Relaxed surfaces of YGa (Cmcm)

Miller indices refer to the conventional cell with roughly a = 4.3 Å, b = 10.9 Å, c = 4.1 Å. A slab's termination, or an adsorbate's site, needn't be the most stable one. Unless it was free, the lattice is the bulk crystal's, which may come from another functional.

A (010) slab (4 Ga and 4 Y atoms), relaxed in RPBE:
8
Lattice="4.1117 0 0 0 4.3855 0 0 0 23.8726" pbc="T T F"
Y 1.028 0 7.767
Ga 3.084 2.193 8.293
Ga 1.028 2.193 10.015
Y 3.084 0 10.714
Y 1.028 2.193 13.159
Ga 3.084 0 13.857
Ga 1.028 0 15.58
Y 3.084 2.193 16.105

A (010) slab with H added as an adsorbate (8 Ga, 1 H and 8 Y atoms), relaxed in RPBE with the first 8 atoms held:
17
Lattice="4.1117 4.3855 0 -4.1117 4.3855 0 0 0 23.8726" pbc="T T F"
Y -3.084 4.385 6.517
Y 1.028 4.385 6.517
Ga -1.028 2.193 7.043
Ga -1.028 6.578 7.043
Ga 1.028 2.193 8.765
Ga 1.028 6.578 8.765
Y -1.028 4.385 9.464
Y 3.084 4.385 9.464
Y 1.022 2.194 11.951
Y 1.021 6.584 11.95
Ga -1.031 4.389 12.472
Ga 3.073 4.39 12.626
Ga -2.911 4.389 14.273
Ga 0.839 4.39 14.28
Y -1.035 1.977 14.973
Y -1.036 6.803 14.974
H 3.11 4.39 15.922

A (010) slab with H added as an adsorbate (8 Ga, 1 H and 8 Y atoms), relaxed in RPBE with the first 8 atoms held:
17
Lattice="4.1117 4.3855 0 -4.1117 4.3855 0 0 0 23.8726" pbc="T T F"
Y -3.084 4.385 6.517
Y 1.028 4.385 6.517
Ga -1.028 2.193 7.043
Ga -1.028 6.578 7.043
Ga 1.028 2.193 8.765
Ga 1.028 6.578 8.765
Y -1.028 4.385 9.464
Y 3.084 4.385 9.464
Y 1.028 2.231 11.854
Y 1.028 6.563 11.871
Ga -1.026 4.414 12.604
Ga 3.082 4.414 12.604
Ga -3.084 4.279 14.278
Ga 1.028 4.409 14.335
Y -0.958 2.159 14.838
Y -1.098 6.545 14.838
H 1.028 1.341 15.46

A (010) slab with H added as an adsorbate (8 Ga, 1 H and 8 Y atoms), relaxed in RPBE with the first 8 atoms held:
17
Lattice="4.1117 4.3855 0 -4.1117 4.3855 0 0 0 23.8726" pbc="T T F"
Y -3.084 4.385 6.517
Y 1.028 4.385 6.517
Ga -1.028 2.193 7.043
Ga -1.028 6.578 7.043
Ga 1.028 2.193 8.765
Ga 1.028 6.578 8.765
Y -1.028 4.385 9.464
Y 3.084 4.385 9.464
Y 1.028 2.182 11.877
Y 1.028 6.589 11.877
Ga -0.954 4.385 12.583
Ga 3.01 4.385 12.583
Ga -3.084 4.385 14.073
Ga 1.028 4.385 14.397
Y -1.028 2.193 14.788
Y -1.028 6.578 14.788
H -3.084 4.385 15.777
